Relaxed structures from a DFT study of these cases:
- H2O adsorbed on a full inhibitor layer of CF3COOH (bound by CF3COOH + NH2* → C2O2F3* + NH3; 3.4 per nm²) on amorphous Si3N4 with 4.3 NH2 and 4.3 NH per nm²
- the reaction C2F3O2* + H2O → CF3COOH + OH* at a full inhibitor layer of CF3COOH (bound by CF3COOH + NH2* → C2O2F3* + NH3; 3.4 per nm²) on amorphous Si3N4 with 4.3 NH2 and 4.3 NH per nm²

They can include metastable forms and reference structures, such as a clean host or a free molecule. Learned potentials proposed many of the starting structures, and made any amorphous part.

A slab (C8F12H22N42O9Si31), relaxed in r2SCAN+rVV10 with the first 39 atoms held:
124
Lattice="10.7284 0 0 0.5929 10.8538 0 0 0 27.5" pbc="T T F"
H 2.188 4.547 6
H 5.754 2.33 6.18
H 10.494 4.261 6.169
H 3.997 7.335 6.398
H 6.981 8.052 6.417
H 3.483 2.948 6.589
H 6.258 10.457 6.727
H 5.228 4.859 6.786
Si 1.007 4.577 6.898
H 1.956 8.568 7.009
H 10.335 1.802 7.178
N 3.734 6.919 7.282
Si 5.192 1.868 7.478
N 3.711 2.662 7.536
N 8.811 6.255 7.483
H 2.967 10.382 7.474
N 5.474 0.144 7.553
H 8.732 0.884 7.605
H 11.187 8.916 7.608
N 0.959 6.191 7.706
Si 7.428 7.49 7.714
N 8.138 0.096 7.828
Si 4.791 5.75 7.882
Si 2.231 7.385 7.867
N 10.335 8.554 8.019
N 1.193 3.546 8.275
Si 10.277 6.88 8.401
N 3.258 10.443 8.433
Si 10.619 2.415 8.501
N 6.178 6.616 8.522
Si 6.697 0.455 8.707
N 6.376 2.136 8.839
Si 2.889 3.427 8.774
Si 9.291 9.658 8.783
Si 8.696 4.95 8.914
N 7.897 8.588 8.904
N 9.094 3.269 8.985
N 3.942 4.813 9.137
N 2.371 7.853 9.543
Si 2.262 0.795 9.616
N 0.542 1.146 9.571
Si 3.479 9.263 9.639
Si 7.487 3.037 9.842
N 9.807 5.956 9.785
N 7.269 4.744 9.88
N 3.09 2.262 9.986
N 4.973 8.642 10.036
Si 6.631 8.92 10.035
Si 6.418 6.201 10.214
N 7.108 10.531 10.342
N 9.649 10.516 10.305
Si 3.942 5.085 10.828
N 3.411 10.562 10.813
Si 10.518 0.265 10.901
Si 1.968 7.068 11.102
N 7.031 7.59 11.087
N 5.006 6.291 11.236
N 2.308 5.336 11.265
Si 10.034 5.745 11.449
N 7.745 2.489 11.48
Si 8.434 10.293 11.502
Si 3.68 2.446 11.597
N 4.67 3.791 11.639
N 0.96 9.682 11.621
Si 4.695 7.94 11.651
N 10.531 4.108 11.823
N 0.391 7.04 11.758
N 4.748 1.247 12.157
N 3.021 7.991 12.154
N 10.468 1.365 12.28
Si 9.402 2.787 12.318
Si 1.453 4.22 12.288
N 8.978 8.823 12.328
Si 4.373 10.698 12.267
Si 10.645 8.554 12.425
Si 6.448 1.667 12.478
N 2.222 2.692 12.531
N 8.699 5.987 12.48
Si 7.95 7.483 12.487
H 4.893 4.107 12.581
N 5.258 9.271 12.626
N 7.355 0.303 12.862
Si 2.13 9.362 12.861
Si 1.282 1.388 13.165
H 8.592 5.293 13.22
N 2.924 10.842 13.315
H 5.55 9.167 13.59
H 7.7 0.038 13.788
O 6.258 2.567 13.92
N 8.984 3.335 13.878
O 1.41 4.91 13.866
O 7.043 7.571 13.915
N 0.836 8.818 13.888
O 3.634 5.276 14.048
H 8.234 2.942 14.421
H 9.747 3.608 14.483
C 2.507 5.352 14.457
H 0.893 8.147 14.643
O 0.771 1.788 14.726
H 10.167 10.01 14.897
O 5.354 0.815 15.049
C 5.758 1.938 14.996
C 7.678 7.593 15.089
O 8.852 7.429 15.261
O 9.404 10.5 15.254
O 2.768 2.388 15.618
C 1.591 2.193 15.692
H 9.2 0.344 15.789
C 2.223 6.025 15.821
F 2.949 7.144 15.924
F 5.8 8.797 15.908
F 5.314 4.043 16.028
F 0.934 6.352 15.972
C 5.863 2.85 16.237
C 6.674 7.833 16.237
F 7.183 3.041 16.496
F 5.984 6.706 16.462
F 10.716 3.536 16.773
F 2.568 5.202 16.813
C 0.771 2.458 16.975
F 10.694 1.418 17.256
F 5.312 2.287 17.296
F 7.298 8.184 17.349
F 1.551 2.684 18.014

A slab (C8F12H22N42O9Si31), relaxed in r2SCAN+rVV10 with the first 39 atoms held:
124
Lattice="10.7284 0 0 0.5929 10.8538 0 0 0 27.5" pbc="T T F"
H 2.188 4.547 6
H 5.754 2.33 6.18
H 10.494 4.261 6.169
H 3.997 7.335 6.398
H 6.981 8.052 6.417
H 3.483 2.948 6.589
H 6.258 10.457 6.727
H 5.228 4.859 6.786
Si 1.007 4.577 6.898
H 1.956 8.568 7.009
H 10.335 1.802 7.178
N 3.734 6.919 7.282
Si 5.192 1.868 7.478
N 3.711 2.662 7.536
N 8.811 6.255 7.483
H 2.967 10.382 7.474
N 5.474 0.144 7.553
H 8.732 0.884 7.605
H 11.187 8.916 7.608
N 0.959 6.191 7.706
Si 7.428 7.49 7.714
N 8.138 0.096 7.828
Si 4.791 5.75 7.882
Si 2.231 7.385 7.867
N 10.335 8.554 8.019
N 1.193 3.546 8.275
Si 10.277 6.88 8.401
N 3.258 10.443 8.433
Si 10.619 2.415 8.501
N 6.178 6.616 8.522
Si 6.697 0.455 8.707
N 6.376 2.136 8.839
Si 2.889 3.427 8.774
Si 9.291 9.658 8.783
Si 8.696 4.95 8.914
N 7.897 8.588 8.904
N 9.094 3.269 8.985
N 3.942 4.813 9.137
N 2.371 7.853 9.543
Si 2.264 0.797 9.615
N 0.543 1.146 9.57
Si 3.479 9.264 9.639
Si 7.49 3.035 9.842
N 9.805 5.958 9.788
N 7.269 4.743 9.882
N 3.094 2.262 9.986
N 4.973 8.643 10.036
Si 6.632 8.919 10.035
Si 6.416 6.199 10.213
N 7.107 10.53 10.341
N 9.649 10.518 10.305
Si 3.937 5.087 10.828
N 3.413 10.564 10.811
Si 10.522 0.263 10.899
Si 1.962 7.07 11.102
N 7.035 7.585 11.082
N 5.004 6.293 11.234
N 2.302 5.337 11.261
N 7.751 2.484 11.477
Si 10.03 5.745 11.453
Si 8.433 10.302 11.501
Si 3.68 2.448 11.6
N 4.666 3.795 11.641
Si 4.687 7.94 11.649
N 0.96 9.677 11.613
N 10.523 4.108 11.825
N 0.385 7.042 11.762
N 4.75 1.25 12.169
N 3.017 7.991 12.154
N 10.475 1.357 12.278
Si 9.409 2.776 12.324
Si 1.448 4.218 12.285
N 8.971 8.828 12.329
Si 4.375 10.699 12.264
Si 10.64 8.56 12.428
Si 6.453 1.681 12.487
N 2.219 2.693 12.526
N 8.702 5.992 12.496
Si 7.947 7.484 12.483
H 4.892 4.111 12.583
N 5.258 9.269 12.624
N 7.37 0.322 12.863
Si 2.128 9.366 12.857
Si 1.286 1.388 13.172
H 8.56 5.288 13.22
N 2.929 10.839 13.312
H 5.498 9.152 13.601
H 8.209 10.845 13.797
O 6.263 2.605 13.907
N 9.013 3.303 13.899
O 1.399 4.908 13.862
O 7.027 7.567 13.91
N 0.831 8.836 13.888
O 3.615 5.322 14.042
H 9.797 3.664 14.43
H 8.451 2.734 14.514
C 2.487 5.37 14.452
O 0.796 1.786 14.734
H 0.885 8.182 14.656
H 10.131 10.158 14.929
C 5.822 1.988 15.01
O 5.491 0.842 15.107
C 7.636 7.677 15.084
O 8.813 7.576 15.292
O 9.355 10.622 15.286
O 2.81 2.381 15.584
C 1.636 2.172 15.69
C 2.185 6.026 15.82
F 5.581 8.673 15.789
F 2.907 7.146 15.947
F 5.337 4.122 15.962
F 0.892 6.35 15.959
H 9.179 10.19 16.128
C 5.893 2.941 16.223
C 6.622 7.946 16.219
F 7.201 3.152 16.508
F 6.157 6.787 16.692
F 10.689 3.368 16.844
F 2.517 5.192 16.806
C 0.855 2.373 17.008
F 7.215 8.608 17.211
F 0.184 1.264 17.339
F 5.32 2.407 17.286
F 1.668 2.694 18.002

A slab (C8F12H20N42O8Si31), relaxed in r2SCAN+rVV10 with the first 39 atoms held:
121
Lattice="10.7284 0 0 0.5929 10.8538 0 0 0 27.5" pbc="T T F"
H 2.188 4.547 6
H 5.754 2.33 6.18
H 10.494 4.261 6.169
H 3.997 7.335 6.398
H 6.981 8.052 6.417
H 3.483 2.948 6.589
H 6.258 10.457 6.727
H 5.228 4.859 6.786
Si 1.007 4.577 6.898
H 1.956 8.568 7.009
H 10.335 1.802 7.178
N 3.734 6.919 7.282
Si 5.192 1.868 7.478
N 3.711 2.662 7.536
N 8.811 6.255 7.483
H 2.967 10.382 7.474
N 5.474 0.144 7.553
H 8.732 0.884 7.605
H 11.187 8.916 7.608
N 0.959 6.191 7.706
Si 7.428 7.49 7.714
N 8.138 0.096 7.828
Si 4.791 5.75 7.882
Si 2.231 7.385 7.867
N 10.335 8.554 8.019
N 1.193 3.546 8.275
Si 10.277 6.88 8.401
N 3.258 10.443 8.433
Si 10.619 2.415 8.501
N 6.178 6.616 8.522
Si 6.697 0.455 8.707
N 6.376 2.136 8.839
Si 2.889 3.427 8.774
Si 9.291 9.658 8.783
Si 8.696 4.95 8.914
N 7.897 8.588 8.904
N 9.094 3.269 8.985
N 3.942 4.813 9.137
N 2.371 7.853 9.543
Si 2.261 0.797 9.613
N 0.54 1.14 9.564
Si 3.48 9.263 9.637
Si 7.499 3.03 9.831
N 9.802 5.957 9.785
N 7.27 4.737 9.885
N 3.082 2.266 9.994
N 4.977 8.645 10.039
Si 6.637 8.916 10.038
Si 6.418 6.195 10.214
N 7.104 10.53 10.347
N 9.644 10.524 10.316
Si 3.928 5.096 10.825
N 3.42 10.567 10.804
Si 10.53 0.253 10.901
Si 1.95 7.083 11.112
N 7.045 7.581 11.077
N 5.005 6.294 11.238
N 2.301 5.347 11.281
N 7.774 2.443 11.447
Si 10.026 5.749 11.451
Si 8.427 10.334 11.516
Si 3.663 2.454 11.611
N 4.652 3.799 11.63
Si 4.683 7.943 11.646
N 0.967 9.665 11.605
N 10.521 4.106 11.808
N 11.094 7.058 11.752
N 4.744 1.26 12.183
N 3.021 7.992 12.161
N 10.488 1.353 12.273
Si 9.424 2.767 12.311
Si 1.439 4.221 12.294
Si 4.37 10.702 12.256
Si 10.628 8.575 12.447
N 8.947 8.858 12.362
Si 6.441 1.728 12.461
N 8.698 5.995 12.494
Si 7.941 7.489 12.488
N 2.214 2.695 12.555
H 4.903 4.118 12.561
N 5.268 9.274 12.625
N 7.378 0.387 12.908
Si 2.121 9.363 12.875
Si 1.288 1.375 13.194
H 8.579 5.314 13.242
N 2.938 10.836 13.304
H 5.41 9.126 13.618
O 6.305 2.831 13.737
H 7.805 10.678 13.732
N 9.041 3.294 13.891
O 1.34 4.936 13.851
O 7.013 7.569 13.905
N 0.828 8.842 13.877
O 3.554 4.939 14.289
H 9.832 3.661 14.408
H 8.487 2.725 14.512
C 2.412 5.206 14.565
O 0.841 1.85 14.733
H 0.833 8.336 14.748
C 5.722 2.597 14.909
C 7.617 7.636 15.092
O 5.124 1.615 15.239
F 6.268 4.912 15.287
O 8.772 7.421 15.318
F 2.696 7.172 15.822
C 0.776 1.19 15.893
C 6.026 3.748 15.9
C 2.088 5.974 15.869
F 6.45 9.483 15.905
F 0.781 6.183 16.035
O 1.134 0.081 16.135
F 5.438 7.571 16.071
C 6.63 8.162 16.154
F 7.144 3.405 16.572
F 9.461 1.879 16.817
F 0.301 3.377 16.764
F 5.044 3.908 16.771
C 10.791 2.069 16.945
F 2.556 5.308 16.922
F 7.108 8.021 17.376
F 0.419 1.736 18.173

A slab (C6F9H21N42O7Si31), relaxed in r2SCAN+rVV10 with the first 39 atoms held:
116
Lattice="10.7284 0 0 0.5929 10.8538 0 0 0 27.5" pbc="T T F"
H 2.188 4.547 6
H 5.754 2.33 6.18
H 10.494 4.261 6.169
H 3.997 7.335 6.398
H 6.981 8.052 6.417
H 3.483 2.948 6.589
H 6.258 10.457 6.727
H 5.228 4.859 6.786
Si 1.007 4.577 6.898
H 1.956 8.568 7.009
H 10.335 1.802 7.178
N 3.734 6.919 7.282
Si 5.192 1.868 7.478
N 3.711 2.662 7.536
N 8.811 6.255 7.483
H 2.967 10.382 7.474
N 5.474 0.144 7.553
H 8.732 0.884 7.605
H 11.187 8.916 7.608
N 0.959 6.191 7.706
Si 7.428 7.49 7.714
N 8.138 0.096 7.828
Si 4.791 5.75 7.882
Si 2.231 7.385 7.867
N 10.335 8.554 8.019
N 1.193 3.546 8.275
Si 10.277 6.88 8.401
N 3.258 10.443 8.433
Si 10.619 2.415 8.501
N 6.178 6.616 8.522
Si 6.697 0.455 8.707
N 6.376 2.136 8.839
Si 2.889 3.427 8.774
Si 9.291 9.658 8.783
Si 8.696 4.95 8.914
N 7.897 8.588 8.904
N 9.094 3.269 8.985
N 3.942 4.813 9.137
N 2.371 7.853 9.543
Si 2.257 0.797 9.613
N 0.539 1.141 9.565
Si 3.479 9.264 9.638
Si 7.495 3.031 9.833
N 9.801 5.959 9.786
N 7.27 4.739 9.885
N 3.087 2.261 9.986
N 4.977 8.646 10.039
Si 6.638 8.917 10.038
Si 6.419 6.196 10.213
N 7.107 10.529 10.347
N 9.646 10.521 10.318
Si 3.931 5.094 10.824
N 3.409 10.565 10.808
Si 10.527 0.264 10.909
Si 1.954 7.079 11.111
N 7.049 7.58 11.076
N 5.007 6.293 11.238
N 2.302 5.344 11.277
N 7.76 2.45 11.455
Si 10.029 5.747 11.451
Si 8.43 10.327 11.516
Si 3.661 2.45 11.604
N 4.657 3.794 11.626
Si 4.683 7.943 11.644
N 0.959 9.676 11.624
N 10.521 4.106 11.804
N 11.098 7.056 11.752
N 4.742 1.254 12.173
N 3.022 7.992 12.158
N 10.48 1.363 12.272
Si 9.417 2.768 12.312
Si 1.44 4.21 12.282
Si 4.359 10.702 12.261
N 8.952 8.854 12.371
Si 6.431 1.718 12.462
N 2.218 2.69 12.54
N 8.705 5.994 12.501
Si 7.947 7.484 12.485
Si 10.634 8.57 12.453
H 4.9 4.122 12.556
N 5.265 9.275 12.622
N 7.371 0.378 12.902
Si 2.124 9.364 12.874
Si 1.267 1.392 13.233
H 8.606 5.31 13.253
N 2.937 10.834 13.322
H 5.413 9.125 13.613
H 7.85 10.683 13.742
O 6.297 2.781 13.778
N 9.027 3.297 13.892
O 1.35 4.898 13.856
O 7.002 7.563 13.895
N 0.848 8.807 13.889
O 3.57 4.989 14.266
H 9.857 3.472 14.449
H 8.392 2.75 14.452
C 2.416 5.116 14.59
O 0.784 1.801 14.737
H 0.881 8.192 14.687
C 5.546 2.701 14.872
O 4.715 1.885 15.145
C 7.567 7.635 15.095
F 6.309 4.95 15.265
H 1.457 1.713 15.418
O 8.713 7.429 15.369
C 5.978 3.804 15.871
F 6.4 9.493 15.895
C 2.022 5.523 16.028
F 0.949 6.325 16.043
F 5.336 7.604 15.967
C 6.539 8.159 16.12
F 7.076 3.354 16.516
F 3.02 6.144 16.642
F 1.716 4.411 16.72
F 5.036 4.042 16.768
F 6.948 7.983 17.363
